Relaxed structures from a DFT study of C at the Σ3 (111)[1-10] symmetric tilt grain boundary in bcc Mo

They can include metastable forms and reference structures, such as a clean host or a free molecule. Learned potentials proposed many of the starting structures, and made any amorphous part.

A periodic cell (CMo120), relaxed in r2SCAN with the first 20 atoms held:
121
Lattice="8.9117 0 0 4.4559 7.7178 0 0 0 27.8113" pbc="T T T"
Mo 3.343 1.931 0.007
Mo 7.799 1.931 0.007
Mo 5.571 5.79 0.007
Mo 10.027 5.79 0.007
Mo 1.059 0.777 1.217
Mo 5.514 0.777 1.217
Mo 3.287 4.636 1.217
Mo 7.742 4.636 1.217
Mo 5.517 3.34 1.918
Mo 9.973 3.34 1.918
Mo 7.745 7.199 1.918
Mo 12.201 7.199 1.918
Mo 5.622 3.091 25.906
Mo 10.078 3.091 25.906
Mo 7.85 6.95 25.906
Mo 12.306 6.95 25.906
Mo 1.17 0.511 26.603
Mo 5.626 0.511 26.603
Mo 3.398 4.37 26.603
Mo 7.854 4.37 26.603
Mo 3.286 2.056 2.853
Mo 7.742 2.056 2.853
Mo 5.514 5.916 2.853
Mo 9.969 5.915 2.853
Mo 1.063 0.757 3.788
Mo 5.519 0.758 3.787
Mo 3.291 4.617 3.785
Mo 7.746 4.616 3.787
Mo 5.516 3.332 4.67
Mo 9.972 3.332 4.67
Mo 7.744 7.19 4.672
Mo 12.2 7.19 4.67
Mo 3.289 2.038 5.575
Mo 7.744 2.038 5.576
Mo 5.517 5.897 5.575
Mo 9.972 5.897 5.575
Mo 1.061 0.747 6.493
Mo 5.52 0.746 6.492
Mo 3.289 4.606 6.492
Mo 7.747 4.604 6.493
Mo 5.523 3.314 7.4
Mo 9.973 3.314 7.4
Mo 7.747 7.175 7.4
Mo 12.203 7.177 7.401
Mo 3.293 2.024 8.312
Mo 7.747 2.024 8.319
Mo 5.521 5.883 8.313
Mo 9.976 5.884 8.314
Mo 1.062 0.734 9.225
Mo 5.524 0.734 9.224
Mo 3.295 4.59 9.204
Mo 7.748 4.589 9.223
Mo 5.521 3.299 10.117
Mo 9.981 3.298 10.112
Mo 7.751 7.156 10.104
Mo 12.207 7.151 10.115
Mo 3.298 2.01 11.028
Mo 5.524 5.866 11.031
Mo 9.977 5.869 11.034
Mo 7.751 2.006 11.056
Mo 3.292 4.569 11.936
Mo 1.062 0.718 11.952
Mo 5.537 0.717 11.963
Mo 7.755 4.561 11.963
Mo 5.525 3.286 12.728
Mo 9.995 3.298 12.715
Mo 7.758 7.146 12.679
Mo 12.206 7.114 12.727
Mo 3.302 1.919 13.836
Mo 5.559 5.829 13.848
Mo 7.8 1.925 13.917
Mo 9.973 5.818 13.894
Mo 3.329 4.487 14.744
Mo 7.761 7.042 15.147
Mo 5.656 3.115 15.198
Mo 9.953 3.138 15.172
Mo 12.241 7.117 15.185
Mo 5.555 0.572 15.845
Mo 7.811 4.471 15.84
Mo 1.132 0.585 15.863
C 4.193 3.958 16.599
Mo 3.361 1.981 16.724
Mo 5.487 5.663 16.728
Mo 7.83 1.857 16.803
Mo 10.024 5.732 16.76
Mo 10.009 3.162 17.726
Mo 7.818 7.002 17.715
Mo 12.24 7.021 17.726
Mo 5.71 3.074 17.82
Mo 3.368 4.419 18.539
Mo 1.157 0.552 18.588
Mo 5.576 0.551 18.61
Mo 7.824 4.443 18.609
Mo 3.37 1.842 19.493
Mo 7.857 1.826 19.531
Mo 5.6 5.705 19.495
Mo 10.054 5.704 19.502
Mo 5.607 3.12 20.447
Mo 10.063 3.125 20.417
Mo 7.826 6.984 20.423
Mo 12.286 6.974 20.419
Mo 1.163 0.536 21.333
Mo 5.604 0.541 21.334
Mo 3.381 4.4 21.321
Mo 7.836 4.403 21.334
Mo 3.381 1.821 22.246
Mo 7.844 1.818 22.249
Mo 5.608 5.68 22.245
Mo 10.068 5.677 22.241
Mo 10.073 3.101 23.148
Mo 7.846 6.958 23.148
Mo 12.3 6.958 23.147
Mo 5.614 3.101 23.153
Mo 1.16 0.531 24.036
Mo 5.616 0.53 24.037
Mo 3.388 4.389 24.039
Mo 7.843 4.391 24.037
Mo 3.393 1.801 24.967
Mo 7.851 1.801 24.968
Mo 5.622 5.662 24.968
Mo 10.08 5.66 24.968

A periodic cell (CMo120), relaxed in r2SCAN with the first 20 atoms held:
121
Lattice="8.9117 0 0 4.4559 7.7178 0 0 0 27.8113" pbc="T T T"
Mo 3.343 1.931 0.007
Mo 7.799 1.931 0.007
Mo 5.571 5.79 0.007
Mo 10.027 5.79 0.007
Mo 1.059 0.777 1.217
Mo 5.514 0.777 1.217
Mo 3.287 4.636 1.217
Mo 7.742 4.636 1.217
Mo 5.517 3.34 1.918
Mo 9.973 3.34 1.918
Mo 7.745 7.199 1.918
Mo 12.201 7.199 1.918
Mo 5.622 3.091 25.906
Mo 10.078 3.091 25.906
Mo 7.85 6.95 25.906
Mo 12.306 6.95 25.906
Mo 1.17 0.511 26.603
Mo 5.626 0.511 26.603
Mo 3.398 4.37 26.603
Mo 7.854 4.37 26.603
Mo 3.289 2.058 2.855
Mo 7.743 2.055 2.854
Mo 5.516 5.915 2.854
Mo 9.973 5.915 2.855
Mo 1.069 0.759 3.786
Mo 5.523 0.757 3.784
Mo 3.296 4.617 3.786
Mo 7.752 4.617 3.786
Mo 5.522 3.33 4.675
Mo 9.976 3.331 4.675
Mo 7.752 7.192 4.669
Mo 12.205 7.192 4.675
Mo 3.302 2.042 5.577
Mo 7.752 2.039 5.581
Mo 5.521 5.896 5.572
Mo 9.985 5.9 5.576
Mo 5.528 0.749 6.502
Mo 1.074 0.751 6.488
Mo 3.291 4.6 6.489
Mo 7.76 4.604 6.489
Mo 5.535 3.31 7.406
Mo 9.994 3.32 7.399
Mo 7.759 7.174 7.375
Mo 12.212 7.179 7.405
Mo 3.309 2.029 8.329
Mo 7.768 2.027 8.32
Mo 5.506 5.869 8.291
Mo 9.995 5.883 8.326
Mo 1.084 0.757 9.214
Mo 3.296 4.581 9.236
Mo 7.789 4.579 9.215
Mo 5.539 0.731 9.29
Mo 7.651 7.09 9.996
Mo 5.579 3.324 10.097
Mo 10.004 3.301 10.108
Mo 12.263 7.177 10.097
Mo 5.534 5.853 11.02
Mo 3.426 1.945 11.103
Mo 7.792 2.018 11.066
Mo 10.008 5.983 11.095
C 4.716 0.232 11.22
Mo 1.098 0.749 11.976
Mo 3.328 4.567 11.964
Mo 7.802 4.555 11.98
Mo 7.698 7.089 12.607
Mo 12.33 7.112 12.639
Mo 10.056 3.316 12.676
Mo 5.579 3.356 12.664
Mo 5.573 0.675 13.093
Mo 7.841 1.95 13.935
Mo 5.565 5.781 13.906
Mo 3.345 1.956 13.993
Mo 10.056 5.768 13.966
Mo 5.609 3.148 15.122
Mo 10.06 3.143 15.142
Mo 7.844 7.023 15.079
Mo 12.269 7.031 15.099
Mo 1.15 0.568 15.86
Mo 5.615 0.593 15.891
Mo 3.384 4.446 15.87
Mo 7.827 4.445 15.857
Mo 3.381 1.857 16.798
Mo 7.84 1.861 16.793
Mo 5.611 5.723 16.766
Mo 10.062 5.718 16.788
Mo 5.611 3.142 17.715
Mo 10.067 3.142 17.718
Mo 7.842 7.003 17.702
Mo 12.292 7.002 17.709
Mo 1.157 0.557 18.599
Mo 5.611 0.557 18.619
Mo 3.388 4.423 18.598
Mo 7.84 4.422 18.599
Mo 3.386 1.842 19.511
Mo 7.843 1.843 19.51
Mo 5.616 5.703 19.504
Mo 10.07 5.701 19.508
Mo 5.616 3.125 20.424
Mo 10.073 3.122 20.423
Mo 7.841 6.979 20.422
Mo 12.303 6.979 20.422
Mo 1.161 0.541 21.33
Mo 5.619 0.542 21.33
Mo 3.391 4.402 21.33
Mo 7.845 4.401 21.33
Mo 3.392 1.818 22.247
Mo 7.848 1.819 22.247
Mo 5.621 5.678 22.246
Mo 10.075 5.678 22.247
Mo 5.622 3.1 23.153
Mo 10.078 3.1 23.151
Mo 7.85 6.959 23.153
Mo 12.305 6.959 23.153
Mo 1.165 0.53 24.036
Mo 5.62 0.531 24.038
Mo 3.393 4.389 24.035
Mo 7.849 4.39 24.035
Mo 3.396 1.801 24.97
Mo 7.854 1.802 24.968
Mo 5.625 5.66 24.969
Mo 10.081 5.659 24.969

A periodic cell (CMo120), relaxed in r2SCAN with the first 20 atoms held:
121
Lattice="8.9117 0 0 4.4559 7.7178 0 0 0 27.8113" pbc="T T T"
Mo 3.343 1.931 0.007
Mo 7.799 1.931 0.007
Mo 5.571 5.79 0.007
Mo 10.027 5.79 0.007
Mo 1.059 0.777 1.217
Mo 5.514 0.777 1.217
Mo 3.287 4.636 1.217
Mo 7.742 4.636 1.217
Mo 5.517 3.34 1.918
Mo 9.973 3.34 1.918
Mo 7.745 7.199 1.918
Mo 12.201 7.199 1.918
Mo 5.622 3.091 25.906
Mo 10.078 3.091 25.906
Mo 7.85 6.95 25.906
Mo 12.306 6.95 25.906
Mo 1.17 0.511 26.603
Mo 5.626 0.511 26.603
Mo 3.398 4.37 26.603
Mo 7.854 4.37 26.603
Mo 3.288 2.057 2.855
Mo 7.746 2.055 2.853
Mo 5.516 5.915 2.855
Mo 9.973 5.915 2.854
Mo 1.068 0.757 3.784
Mo 5.522 0.758 3.786
Mo 3.295 4.616 3.786
Mo 7.75 4.616 3.786
Mo 5.525 3.33 4.675
Mo 9.978 3.33 4.675
Mo 7.749 7.191 4.67
Mo 12.207 7.192 4.675
Mo 3.291 2.041 5.577
Mo 7.752 2.038 5.581
Mo 5.519 5.899 5.576
Mo 9.984 5.895 5.572
Mo 1.071 0.748 6.502
Mo 5.525 0.75 6.488
Mo 3.308 4.599 6.489
Mo 7.751 4.603 6.489
Mo 5.522 3.319 7.398
Mo 9.98 3.309 7.406
Mo 7.757 7.173 7.374
Mo 12.216 7.179 7.406
Mo 3.3 2.028 8.329
Mo 7.753 2.026 8.319
Mo 5.525 5.881 8.326
Mo 10.015 5.867 8.29
Mo 5.53 0.757 9.214
Mo 3.318 4.579 9.236
Mo 7.735 4.576 9.215
Mo 1.075 0.729 9.294
Mo 7.883 7.086 9.99
Mo 5.527 3.3 10.109
Mo 9.953 3.323 10.097
Mo 12.179 7.174 10.098
Mo 10.006 5.852 11.021
Mo 3.199 1.944 11.102
Mo 7.746 2.016 11.068
Mo 5.529 5.984 11.096
C 1.912 0.232 11.216
Mo 5.539 0.747 11.977
Mo 7.741 4.548 11.98
Mo 3.303 4.569 11.966
Mo 7.857 7.084 12.593
Mo 12.138 7.114 12.65
Mo 5.488 3.313 12.676
Mo 9.971 3.352 12.665
Mo 1.098 0.671 13.104
Mo 7.765 1.946 13.94
Mo 10.034 5.781 13.906
Mo 3.349 1.952 13.984
Mo 5.55 5.764 13.968
Mo 5.6 3.141 15.14
Mo 10.049 3.146 15.124
Mo 7.806 7.023 15.069
Mo 12.292 7.022 15.108
Mo 1.126 0.59 15.893
Mo 5.596 0.565 15.86
Mo 3.363 4.442 15.871
Mo 7.831 4.442 15.857
Mo 3.372 1.853 16.795
Mo 7.824 1.858 16.795
Mo 5.603 5.715 16.788
Mo 10.05 5.72 16.767
Mo 5.601 3.139 17.717
Mo 10.057 3.14 17.716
Mo 7.824 7 17.7
Mo 12.286 6.999 17.712
Mo 1.152 0.555 18.62
Mo 5.605 0.555 18.599
Mo 3.376 4.419 18.599
Mo 7.835 4.42 18.599
Mo 3.381 1.84 19.511
Mo 7.835 1.841 19.511
Mo 5.609 5.698 19.509
Mo 10.062 5.701 19.505
Mo 5.609 3.12 20.423
Mo 10.066 3.123 20.425
Mo 7.841 6.977 20.421
Mo 12.291 6.977 20.423
Mo 1.156 0.541 21.33
Mo 5.613 0.539 21.33
Mo 3.384 4.4 21.33
Mo 7.842 4.4 21.33
Mo 3.388 1.817 22.247
Mo 7.844 1.817 22.247
Mo 5.617 5.677 22.247
Mo 10.071 5.677 22.247
Mo 5.619 3.099 23.151
Mo 10.075 3.099 23.153
Mo 7.846 6.958 23.153
Mo 12.303 6.958 23.153
Mo 1.163 0.53 24.038
Mo 5.618 0.53 24.036
Mo 3.391 4.389 24.035
Mo 7.846 4.388 24.035
Mo 3.397 1.801 24.969
Mo 7.851 1.801 24.969
Mo 5.624 5.659 24.969
Mo 10.079 5.66 24.97

A periodic cell (Mo120), relaxed in r2SCAN with the first 20 atoms held:
120
Lattice="8.9117 0 0 4.4559 7.7178 0 0 0 27.8113" pbc="T T T"
Mo 3.343 1.931 0.007
Mo 7.799 1.931 0.007
Mo 5.571 5.79 0.007
Mo 10.027 5.79 0.007
Mo 1.059 0.777 1.217
Mo 5.514 0.777 1.217
Mo 3.287 4.636 1.217
Mo 7.742 4.636 1.217
Mo 5.517 3.34 1.918
Mo 9.973 3.34 1.918
Mo 7.745 7.199 1.918
Mo 12.201 7.199 1.918
Mo 5.622 3.091 25.906
Mo 10.078 3.091 25.906
Mo 7.85 6.95 25.906
Mo 12.306 6.95 25.906
Mo 1.17 0.511 26.603
Mo 5.626 0.511 26.603
Mo 3.398 4.37 26.603
Mo 7.854 4.37 26.603
Mo 3.29 2.057 2.857
Mo 7.743 2.057 2.857
Mo 5.516 5.915 2.857
Mo 9.972 5.915 2.864
Mo 1.067 0.757 3.784
Mo 5.523 0.757 3.788
Mo 3.295 4.616 3.788
Mo 7.751 4.616 3.788
Mo 5.522 3.331 4.68
Mo 9.978 3.327 4.68
Mo 7.746 7.193 4.681
Mo 12.211 7.193 4.681
Mo 3.297 2.037 5.584
Mo 7.752 2.037 5.584
Mo 5.524 5.897 5.583
Mo 9.98 5.896 5.578
Mo 1.071 0.748 6.516
Mo 5.527 0.743 6.497
Mo 3.297 4.606 6.498
Mo 7.758 4.606 6.498
Mo 5.53 3.314 7.411
Mo 9.986 3.319 7.403
Mo 7.761 7.17 7.402
Mo 12.211 7.169 7.403
Mo 3.311 2.026 8.327
Mo 7.754 2.026 8.327
Mo 5.533 5.874 8.326
Mo 9.988 5.884 8.331
Mo 1.078 0.731 9.228
Mo 5.536 0.733 9.225
Mo 3.311 4.583 9.226
Mo 7.76 4.583 9.225
Mo 5.537 3.296 10.112
Mo 9.994 3.267 10.104
Mo 7.735 7.169 10.103
Mo 12.251 7.167 10.104
Mo 9.998 5.857 11.023
Mo 3.307 1.997 11.065
Mo 7.776 1.997 11.066
Mo 5.541 5.866 11.063
Mo 5.547 0.72 11.96
Mo 3.323 4.556 11.967
Mo 7.765 4.552 11.965
Mo 10.004 3.333 12.645
Mo 7.849 7.086 12.622
Mo 12.165 7.09 12.632
Mo 5.544 3.278 12.706
Mo 1.109 0.657 13.073
Mo 3.345 1.921 13.918
Mo 7.806 1.92 13.922
Mo 5.574 5.774 13.916
Mo 10.03 5.778 13.917
Mo 10.057 3.15 15.103
Mo 7.817 7.01 15.079
Mo 12.291 7.007 15.088
Mo 5.604 3.133 15.152
Mo 1.142 0.58 15.856
Mo 5.603 0.559 15.855
Mo 3.368 4.433 15.852
Mo 7.837 4.433 15.853
Mo 3.376 1.849 16.777
Mo 7.834 1.849 16.78
Mo 5.605 5.708 16.772
Mo 10.06 5.712 16.759
Mo 5.606 3.133 17.718
Mo 10.063 3.131 17.702
Mo 7.829 6.994 17.695
Mo 12.295 6.993 17.698
Mo 1.154 0.551 18.611
Mo 5.61 0.55 18.589
Mo 3.382 4.412 18.59
Mo 7.838 4.413 18.589
Mo 3.384 1.836 19.503
Mo 7.839 1.836 19.503
Mo 5.612 5.694 19.502
Mo 10.067 5.695 19.497
Mo 5.614 3.115 20.417
Mo 10.069 3.119 20.415
Mo 7.844 6.972 20.413
Mo 12.294 6.972 20.414
Mo 1.16 0.537 21.321
Mo 5.615 0.536 21.324
Mo 3.387 4.396 21.324
Mo 7.844 4.396 21.324
Mo 3.39 1.814 22.242
Mo 7.847 1.813 22.242
Mo 5.618 5.674 22.243
Mo 10.074 5.674 22.241
Mo 5.62 3.097 23.147
Mo 10.076 3.097 23.149
Mo 7.848 6.956 23.149
Mo 12.304 6.956 23.149
Mo 1.164 0.528 24.037
Mo 5.619 0.528 24.033
Mo 3.392 4.387 24.033
Mo 7.848 4.387 24.033
Mo 3.397 1.8 24.966
Mo 7.852 1.8 24.967
Mo 5.625 5.658 24.967
Mo 10.08 5.659 24.966

A periodic cell (CMo120), relaxed in r2SCAN with the first 20 atoms held:
121
Lattice="8.9117 0 0 4.4559 7.7178 0 0 0 27.8113" pbc="T T T"
Mo 3.343 1.931 0.007
Mo 7.799 1.931 0.007
Mo 5.571 5.79 0.007
Mo 10.027 5.79 0.007
Mo 1.059 0.777 1.217
Mo 5.514 0.777 1.217
Mo 3.287 4.636 1.217
Mo 7.742 4.636 1.217
Mo 5.517 3.34 1.918
Mo 9.973 3.34 1.918
Mo 7.745 7.199 1.918
Mo 12.201 7.199 1.918
Mo 5.622 3.091 25.906
Mo 10.078 3.091 25.906
Mo 7.85 6.95 25.906
Mo 12.306 6.95 25.906
Mo 1.17 0.511 26.603
Mo 5.626 0.511 26.603
Mo 3.398 4.37 26.603
Mo 7.854 4.37 26.603
Mo 7.742 2.071 2.847
Mo 3.286 2.071 2.851
Mo 5.516 5.93 2.851
Mo 9.969 5.93 2.85
Mo 1.064 0.783 3.783
Mo 5.519 0.783 3.783
Mo 3.291 4.643 3.784
Mo 7.747 4.642 3.781
Mo 5.52 3.365 4.666
Mo 9.97 3.366 4.666
Mo 7.745 7.226 4.67
Mo 12.201 7.228 4.662
Mo 3.29 2.081 5.568
Mo 7.746 2.082 5.569
Mo 5.518 5.942 5.57
Mo 9.973 5.942 5.57
Mo 1.063 0.801 6.488
Mo 5.52 0.801 6.488
Mo 3.292 4.663 6.472
Mo 7.747 4.663 6.488
Mo 5.52 3.374 7.389
Mo 9.977 3.375 7.389
Mo 7.748 7.239 7.398
Mo 12.204 7.246 7.392
Mo 3.293 2.097 8.3
Mo 7.75 2.111 8.306
Mo 5.522 5.958 8.304
Mo 9.977 5.958 8.303
Mo 1.07 0.821 9.23
Mo 5.519 0.822 9.229
Mo 3.294 4.669 9.171
Mo 7.75 4.657 9.212
Mo 5.539 3.381 10.099
Mo 9.966 3.38 10.099
Mo 7.754 7.216 10.103
Mo 12.209 7.305 10.073
Mo 3.295 2.056 11.05
Mo 5.558 5.966 11.019
Mo 9.947 5.966 11.017
Mo 7.753 2.125 11.088
Mo 3.299 4.861 11.764
Mo 1.064 0.766 12.002
Mo 5.539 0.771 12.002
Mo 7.757 4.628 12.045
Mo 5.424 3.361 12.685
Mo 10.081 3.36 12.684
Mo 7.758 7.174 12.666
Mo 12.21 7.248 12.704
C 3.296 3.251 12.927
Mo 5.546 5.778 13.939
Mo 10.049 5.778 13.939
Mo 7.802 1.903 13.954
Mo 3.355 1.691 14.097
Mo 5.652 3.04 15.127
Mo 10.028 3.042 15.138
Mo 7.837 6.833 15.124
Mo 12.296 6.909 15.148
Mo 1.153 0.462 15.885
Mo 5.613 0.463 15.877
Mo 3.384 4.332 15.866
Mo 7.841 4.344 15.873
Mo 3.388 1.746 16.821
Mo 7.843 1.753 16.797
Mo 5.606 5.606 16.791
Mo 10.079 5.609 16.792
Mo 5.619 3.046 17.725
Mo 10.067 3.047 17.727
Mo 7.843 6.903 17.731
Mo 12.297 6.905 17.73
Mo 1.159 0.469 18.615
Mo 5.621 0.469 18.615
Mo 3.39 4.327 18.601
Mo 7.846 4.331 18.613
Mo 3.391 1.764 19.514
Mo 7.847 1.764 19.514
Mo 5.617 5.621 19.515
Mo 10.075 5.621 19.515
Mo 5.618 3.055 20.43
Mo 10.076 3.055 20.43
Mo 7.847 6.911 20.43
Mo 12.303 6.91 20.431
Mo 1.165 0.485 21.335
Mo 5.621 0.485 21.335
Mo 3.393 4.341 21.336
Mo 7.849 4.343 21.337
Mo 3.395 1.77 22.252
Mo 7.85 1.772 22.253
Mo 5.622 5.631 22.253
Mo 10.078 5.631 22.253
Mo 5.624 3.064 23.157
Mo 10.079 3.064 23.157
Mo 7.851 6.922 23.157
Mo 12.307 6.924 23.155
Mo 1.166 0.503 24.039
Mo 5.622 0.503 24.039
Mo 3.393 4.362 24.038
Mo 7.85 4.362 24.039
Mo 3.398 1.786 24.973
Mo 7.854 1.786 24.973
Mo 5.625 5.645 24.972
Mo 10.082 5.645 24.972

A periodic cell (CMo120), relaxed in r2SCAN with the first 20 atoms held:
121
Lattice="8.9117 0 0 4.4559 7.7178 0 0 0 27.8113" pbc="T T T"
Mo 3.343 1.931 0.007
Mo 7.799 1.931 0.007
Mo 5.571 5.79 0.007
Mo 10.027 5.79 0.007
Mo 1.059 0.777 1.217
Mo 5.514 0.777 1.217
Mo 3.287 4.636 1.217
Mo 7.742 4.636 1.217
Mo 5.517 3.34 1.918
Mo 9.973 3.34 1.918
Mo 7.745 7.199 1.918
Mo 12.201 7.199 1.918
Mo 5.622 3.091 25.906
Mo 10.078 3.091 25.906
Mo 7.85 6.95 25.906
Mo 12.306 6.95 25.906
Mo 1.17 0.511 26.603
Mo 5.626 0.511 26.603
Mo 3.398 4.37 26.603
Mo 7.854 4.37 26.603
Mo 3.278 2.066 2.85
Mo 7.734 2.065 2.85
Mo 5.506 5.926 2.85
Mo 9.962 5.926 2.85
Mo 1.049 0.774 3.784
Mo 5.504 0.775 3.785
Mo 3.276 4.634 3.783
Mo 7.732 4.634 3.784
Mo 5.497 3.356 4.665
Mo 9.953 3.356 4.665
Mo 7.725 7.213 4.666
Mo 12.182 7.214 4.667
Mo 3.263 2.068 5.569
Mo 7.72 2.068 5.569
Mo 5.492 5.926 5.569
Mo 9.948 5.926 5.569
Mo 1.033 0.783 6.486
Mo 5.486 0.784 6.485
Mo 3.26 4.642 6.487
Mo 7.715 4.642 6.485
Mo 5.484 3.358 7.393
Mo 9.938 3.359 7.391
Mo 7.712 7.218 7.391
Mo 12.164 7.219 7.391
Mo 3.25 2.075 8.308
Mo 7.703 2.075 8.306
Mo 5.478 5.934 8.308
Mo 9.932 5.936 8.307
Mo 1.012 0.787 9.207
Mo 5.47 0.79 9.222
Mo 7.701 4.647 9.21
Mo 3.244 4.651 9.207
Mo 5.474 3.361 10.098
Mo 9.926 3.358 10.09
Mo 7.699 7.212 10.096
Mo 12.153 7.214 10.093
Mo 3.232 2.08 11
Mo 7.684 2.07 11.032
Mo 5.469 5.934 11.026
Mo 9.923 5.943 11.03
Mo 1.001 0.784 11.935
Mo 3.232 4.645 11.943
Mo 5.47 0.78 11.957
Mo 7.708 4.635 11.951
Mo 5.484 3.391 12.698
Mo 9.86 3.385 12.696
Mo 7.677 7.182 12.681
Mo 12.159 7.207 12.672
Mo 3.147 2.072 13.722
Mo 7.781 1.91 13.889
Mo 5.555 5.804 13.873
Mo 10.033 5.811 13.886
C 4.447 1.196 14.884
Mo 5.606 2.989 15.134
Mo 12.366 6.927 15.116
Mo 7.93 7.022 15.139
Mo 10.074 3.108 15.155
Mo 1.179 0.519 15.822
Mo 3.422 4.39 15.819
Mo 7.867 4.382 15.778
Mo 5.84 0.405 16.059
Mo 5.695 5.628 16.735
Mo 3.409 1.802 16.767
Mo 7.925 1.808 16.804
Mo 10.121 5.61 16.803
Mo 5.677 3.086 17.723
Mo 10.107 3.087 17.719
Mo 7.892 6.92 17.723
Mo 12.412 6.902 17.748
Mo 1.226 0.495 18.593
Mo 3.449 4.348 18.593
Mo 7.887 4.361 18.61
Mo 5.667 0.497 18.651
Mo 3.437 1.786 19.521
Mo 7.897 1.785 19.518
Mo 5.68 5.639 19.516
Mo 10.125 5.644 19.518
Mo 5.657 3.073 20.431
Mo 10.118 3.071 20.423
Mo 7.886 6.933 20.432
Mo 12.352 6.927 20.429
Mo 1.201 0.5 21.334
Mo 5.66 0.499 21.349
Mo 3.431 4.359 21.333
Mo 7.888 4.358 21.334
Mo 3.423 1.785 22.252
Mo 7.88 1.784 22.251
Mo 5.652 5.644 22.252
Mo 10.109 5.643 22.252
Mo 5.647 3.077 23.156
Mo 10.103 3.074 23.152
Mo 7.872 6.931 23.156
Mo 12.332 6.931 23.16
Mo 1.183 0.511 24.039
Mo 5.64 0.51 24.038
Mo 3.411 4.369 24.039
Mo 7.868 4.369 24.041
Mo 3.408 1.79 24.971
Mo 7.864 1.791 24.971
Mo 5.636 5.649 24.975
Mo 10.091 5.648 24.972

A periodic cell (CMo120), relaxed in r2SCAN with the first 20 atoms held:
121
Lattice="8.9117 0 0 4.4559 7.7178 0 0 0 27.8113" pbc="T T T"
Mo 3.343 1.931 0.007
Mo 7.799 1.931 0.007
Mo 5.571 5.79 0.007
Mo 10.027 5.79 0.007
Mo 1.059 0.777 1.217
Mo 5.514 0.777 1.217
Mo 3.287 4.636 1.217
Mo 7.742 4.636 1.217
Mo 5.517 3.34 1.918
Mo 9.973 3.34 1.918
Mo 7.745 7.199 1.918
Mo 12.201 7.199 1.918
Mo 5.622 3.091 25.906
Mo 10.078 3.091 25.906
Mo 7.85 6.95 25.906
Mo 12.306 6.95 25.906
Mo 1.17 0.511 26.603
Mo 5.626 0.511 26.603
Mo 3.398 4.37 26.603
Mo 7.854 4.37 26.603
Mo 3.295 2.072 2.851
Mo 7.751 2.071 2.851
Mo 5.523 5.931 2.851
Mo 9.979 5.931 2.851
Mo 1.08 0.785 3.785
Mo 5.536 0.785 3.785
Mo 3.308 4.644 3.784
Mo 7.763 4.644 3.785
Mo 5.539 3.369 4.668
Mo 9.994 3.37 4.667
Mo 7.767 7.228 4.668
Mo 12.222 7.228 4.669
Mo 3.318 2.087 5.571
Mo 7.774 2.086 5.571
Mo 5.546 5.944 5.571
Mo 10.001 5.944 5.57
Mo 1.099 0.806 6.486
Mo 5.552 0.805 6.489
Mo 3.325 4.665 6.488
Mo 7.781 4.664 6.487
Mo 5.561 3.385 7.393
Mo 10.016 3.384 7.396
Mo 7.789 7.243 7.394
Mo 12.246 7.244 7.393
Mo 3.339 2.106 8.308
Mo 7.799 2.105 8.308
Mo 5.57 5.967 8.309
Mo 10.023 5.965 8.312
Mo 1.121 0.824 9.222
Mo 5.579 0.82 9.21
Mo 3.346 4.686 9.209
Mo 7.802 4.681 9.214
Mo 5.586 3.394 10.088
Mo 10.034 3.397 10.104
Mo 7.809 7.249 10.106
Mo 12.267 7.248 10.096
Mo 3.366 2.123 10.996
Mo 7.831 2.11 11.036
Mo 5.588 5.987 11.031
Mo 10.034 5.976 11.034
Mo 5.607 0.825 11.944
Mo 3.373 4.69 11.946
Mo 1.133 0.822 11.967
Mo 7.814 4.684 11.965
Mo 5.67 3.433 12.68
Mo 10.039 3.432 12.709
Mo 12.268 7.246 12.674
Mo 7.829 7.251 12.689
Mo 3.539 2.14 13.701
Mo 7.817 1.909 13.904
Mo 5.563 5.812 13.897
Mo 10.039 5.812 13.883
C 2.31 1.102 14.802
Mo 10.066 2.94 15.131
Mo 5.613 3.072 15.138
Mo 12.226 6.887 15.114
Mo 7.763 6.944 15.15
Mo 5.593 0.488 15.822
Mo 3.344 4.347 15.817
Mo 7.821 4.342 15.788
Mo 0.941 0.368 16.049
Mo 3.366 1.753 16.734
Mo 10.002 5.587 16.743
Mo 7.762 1.766 16.805
Mo 5.566 5.572 16.804
Mo 10.014 3.049 17.719
Mo 5.576 3.055 17.713
Mo 7.797 6.889 17.727
Mo 12.191 6.872 17.745
Mo 1.117 0.466 18.647
Mo 5.553 0.466 18.591
Mo 3.334 4.311 18.59
Mo 7.806 4.327 18.609
Mo 3.348 1.758 19.513
Mo 7.798 1.757 19.515
Mo 5.57 5.616 19.517
Mo 10.017 5.611 19.513
Mo 5.579 3.047 20.42
Mo 10.039 3.048 20.428
Mo 7.81 6.907 20.43
Mo 12.257 6.902 20.426
Mo 1.129 0.479 21.346
Mo 5.587 0.479 21.331
Mo 3.357 4.338 21.331
Mo 7.812 4.337 21.332
Mo 3.368 1.769 22.249
Mo 7.822 1.768 22.25
Mo 5.593 5.626 22.251
Mo 10.05 5.627 22.25
Mo 5.601 3.061 23.151
Mo 10.058 3.064 23.155
Mo 7.832 6.919 23.155
Mo 12.284 6.918 23.159
Mo 1.15 0.501 24.037
Mo 5.606 0.501 24.038
Mo 3.377 4.359 24.038
Mo 7.834 4.36 24.039
Mo 3.389 1.784 24.971
Mo 7.844 1.786 24.971
Mo 5.616 5.642 24.971
Mo 10.072 5.644 24.974
